Relaxed surfaces of Au2Ti4C2Si (P63/mmc)

Miller indices refer to the conventional cell with roughly a = 3.1 Å, c = 30.9 Å. A slab's termination, or an adsorbate's site, needn't be the most stable one. Unless it was free, the lattice is the bulk crystal's, which may come from another functional.

A (0001) slab (4 Au, 4 C, 2 Si and 8 Ti atoms), relaxed in RPBE:
18
Lattice="3.0879 0 0 -1.5439 2.6742 0 0 0 43.5457" pbc="T T F"
Au 1.544 0.891 7.399
Ti 0 1.783 9.573
C 0 0 10.7
Ti 1.544 0.891 11.902
Si 0 1.783 13.948
Ti 1.544 0.891 15.988
C 0 0 17.184
Ti 0 1.783 18.325
Au 1.544 0.891 20.533
Au 0 1.783 23.013
Ti 1.544 0.891 25.22
C 0 0 26.361
Ti 0 1.783 27.558
Si 1.544 0.891 29.598
Ti 0 1.783 31.644
C 0 0 32.846
Ti 1.544 0.891 33.972
Au 0 1.783 36.147

A (0001) slab with O added as an adsorbate (16 Au, 16 C, 1 O, 8 Si and 32 Ti atoms), relaxed in RPBE with the first 36 atoms held:
73
Lattice="6.1757 0 0 -3.0879 5.3483 0 0 0 43.5457" pbc="T T F"
Au 1.544 0.891 6.149
Au 4.632 0.891 6.149
Au 0 3.566 6.149
Au 3.088 3.566 6.149
Ti 0 1.783 8.323
Ti 3.088 1.783 8.323
Ti -1.544 4.457 8.323
Ti 1.544 4.457 8.323
C 0 0 9.45
C 3.088 0 9.45
C -1.544 2.674 9.45
C 1.544 2.674 9.45
Ti 1.544 0.891 10.652
Ti 4.632 0.891 10.652
Ti 0 3.566 10.652
Ti 3.088 3.566 10.652
Si 0 1.783 12.698
Si 3.088 1.783 12.698
Si -1.544 4.457 12.698
Si 1.544 4.457 12.698
Ti 1.544 0.891 14.738
Ti 4.632 0.891 14.738
Ti 0 3.566 14.738
Ti 3.088 3.566 14.738
C 0 0 15.934
C 3.088 0 15.934
C -1.544 2.674 15.934
C 1.544 2.674 15.934
Ti 0 1.783 17.075
Ti 3.088 1.783 17.075
Ti -1.544 4.457 17.075
Ti 1.544 4.457 17.075
Au 1.544 0.891 19.283
Au 4.632 0.891 19.283
Au 0 3.566 19.283
Au 3.088 3.566 19.283
Au 0 1.783 21.762
Au 3.088 1.783 21.762
Au -1.544 4.457 21.762
Au 1.544 4.457 21.763
Ti 1.544 0.891 23.971
Ti 4.632 0.892 23.972
Ti 0 3.565 23.972
Ti 3.088 3.565 23.972
C 0 0 25.113
C 3.088 0 25.113
C -1.544 2.674 25.115
C 1.544 2.674 25.113
Ti 0 1.783 26.306
Ti 3.087 1.783 26.306
Ti -1.544 4.457 26.306
Ti 1.544 4.457 26.306
Si 1.544 0.891 28.354
Si 4.632 0.891 28.353
Si 0.001 3.566 28.353
Si 3.087 3.566 28.353
Ti 0.005 1.78 30.413
Ti 3.083 1.78 30.413
Ti -1.544 4.462 30.413
Ti 1.544 4.457 30.393
C -1.544 2.674 31.596
C 1.544 2.675 31.607
C 0.001 5.348 31.607
C 3.087 5.348 31.607
Ti 4.632 0.89 32.716
Ti 0.001 3.566 32.716
Ti 3.087 3.566 32.716
Ti 1.544 0.891 32.822
O 1.544 0.891 34.784
Au 1.544 4.457 34.893
Au -0.238 1.92 35.116
Au 3.326 1.92 35.116
Au -1.544 4.182 35.116

A (0001) slab with O added as an adsorbate (16 Au, 16 C, 1 O, 8 Si and 32 Ti atoms), relaxed in RPBE with the first 36 atoms held:
73
Lattice="6.1757 0 0 -3.0879 5.3483 0 0 0 43.5457" pbc="T T F"
Au 1.544 0.891 6.149
Au 4.632 0.891 6.149
Au 0 3.566 6.149
Au 3.088 3.566 6.149
Ti 0 1.783 8.323
Ti 3.088 1.783 8.323
Ti -1.544 4.457 8.323
Ti 1.544 4.457 8.323
C 0 0 9.45
C 3.088 0 9.45
C -1.544 2.674 9.45
C 1.544 2.674 9.45
Ti 1.544 0.891 10.652
Ti 4.632 0.891 10.652
Ti 0 3.566 10.652
Ti 3.088 3.566 10.652
Si 0 1.783 12.698
Si 3.088 1.783 12.698
Si -1.544 4.457 12.698
Si 1.544 4.457 12.698
Ti 1.544 0.891 14.738
Ti 4.632 0.891 14.738
Ti 0 3.566 14.738
Ti 3.088 3.566 14.738
C 0 0 15.934
C 3.088 0 15.934
C -1.544 2.674 15.934
C 1.544 2.674 15.934
Ti 0 1.783 17.075
Ti 3.088 1.783 17.075
Ti -1.544 4.457 17.075
Ti 1.544 4.457 17.075
Au 1.544 0.891 19.283
Au 4.632 0.891 19.283
Au 0 3.566 19.283
Au 3.088 3.566 19.283
Au 0 1.783 21.767
Au 3.088 1.783 21.766
Au -1.544 4.457 21.767
Au 1.544 4.457 21.767
Ti 1.544 0.891 23.976
Ti 4.632 0.891 23.976
Ti 0 3.566 23.976
Ti 3.088 3.566 23.976
C 0 0 25.119
C 3.088 0 25.118
C -1.544 2.674 25.118
C 1.544 2.674 25.118
Ti 0 1.783 26.31
Ti 3.088 1.783 26.31
Ti -1.544 4.457 26.31
Ti 1.544 4.457 26.31
Si 1.543 0.891 28.361
Si 4.632 0.891 28.361
Si 0 3.566 28.362
Si 3.088 3.566 28.361
Ti 0 1.781 30.408
Ti 3.088 1.783 30.406
Ti -1.545 4.458 30.408
Ti 1.545 4.458 30.408
C 0 0 31.611
C 3.088 0 31.601
C -1.544 2.674 31.601
C 1.544 2.674 31.601
Ti 1.549 0.894 32.731
Ti 4.627 0.894 32.731
Ti 0 3.566 32.75
Ti 3.088 3.56 32.731
Au 3.088 1.783 34.841
Au 0 1.794 34.925
Au -1.534 4.451 34.925
Au 1.534 4.451 34.925
O 0 0 36.251

A (0001) slab (16 Au, 16 C, 8 Si and 32 Ti atoms), relaxed in RPBE with the first 36 atoms held:
72
Lattice="6.1757 0 0 -3.0879 5.3483 0 0 0 43.5457" pbc="T T F"
Au 1.544 0.891 6.149
Au 4.632 0.891 6.149
Au 0 3.566 6.149
Au 3.088 3.566 6.149
Ti 0 1.783 8.323
Ti 3.088 1.783 8.323
Ti -1.544 4.457 8.323
Ti 1.544 4.457 8.323
C 0 0 9.45
C 3.088 0 9.45
C -1.544 2.674 9.45
C 1.544 2.674 9.45
Ti 1.544 0.891 10.652
Ti 4.632 0.891 10.652
Ti 0 3.566 10.652
Ti 3.088 3.566 10.652
Si 0 1.783 12.698
Si 3.088 1.783 12.698
Si -1.544 4.457 12.698
Si 1.544 4.457 12.698
Ti 1.544 0.891 14.738
Ti 4.632 0.891 14.738
Ti 0 3.566 14.738
Ti 3.088 3.566 14.738
C 0 0 15.934
C 3.088 0 15.934
C -1.544 2.674 15.934
C 1.544 2.674 15.934
Ti 0 1.783 17.075
Ti 3.088 1.783 17.075
Ti -1.544 4.457 17.075
Ti 1.544 4.457 17.075
Au 1.544 0.891 19.283
Au 4.632 0.891 19.283
Au 0 3.566 19.283
Au 3.088 3.566 19.283
Au 0 1.783 21.764
Au 3.088 1.783 21.764
Au -1.544 4.457 21.764
Au 1.544 4.457 21.764
Ti 1.544 0.891 23.973
Ti 4.632 0.891 23.973
Ti 0 3.566 23.973
Ti 3.088 3.566 23.973
C 0 0 25.115
C 3.088 0 25.115
C -1.544 2.674 25.115
C 1.544 2.674 25.115
Ti 0 1.783 26.309
Ti 3.088 1.783 26.309
Ti -1.544 4.457 26.309
Ti 1.544 4.457 26.309
Si 1.544 0.891 28.353
Si 4.632 0.892 28.354
Si 0 3.565 28.354
Si 3.088 3.565 28.354
Ti 0 1.783 30.405
Ti 3.088 1.783 30.405
Ti -1.544 4.457 30.405
Ti 1.544 4.457 30.405
C 0 0 31.604
C 3.088 0 31.604
C -1.544 2.674 31.604
C 1.544 2.674 31.604
Ti 1.544 0.891 32.733
Ti 4.632 0.891 32.734
Ti 0 3.566 32.734
Ti 3.088 3.566 32.734
Au 0.002 1.782 34.908
Au 3.086 1.782 34.908
Au -1.544 4.459 34.908
Au 1.544 4.457 34.908
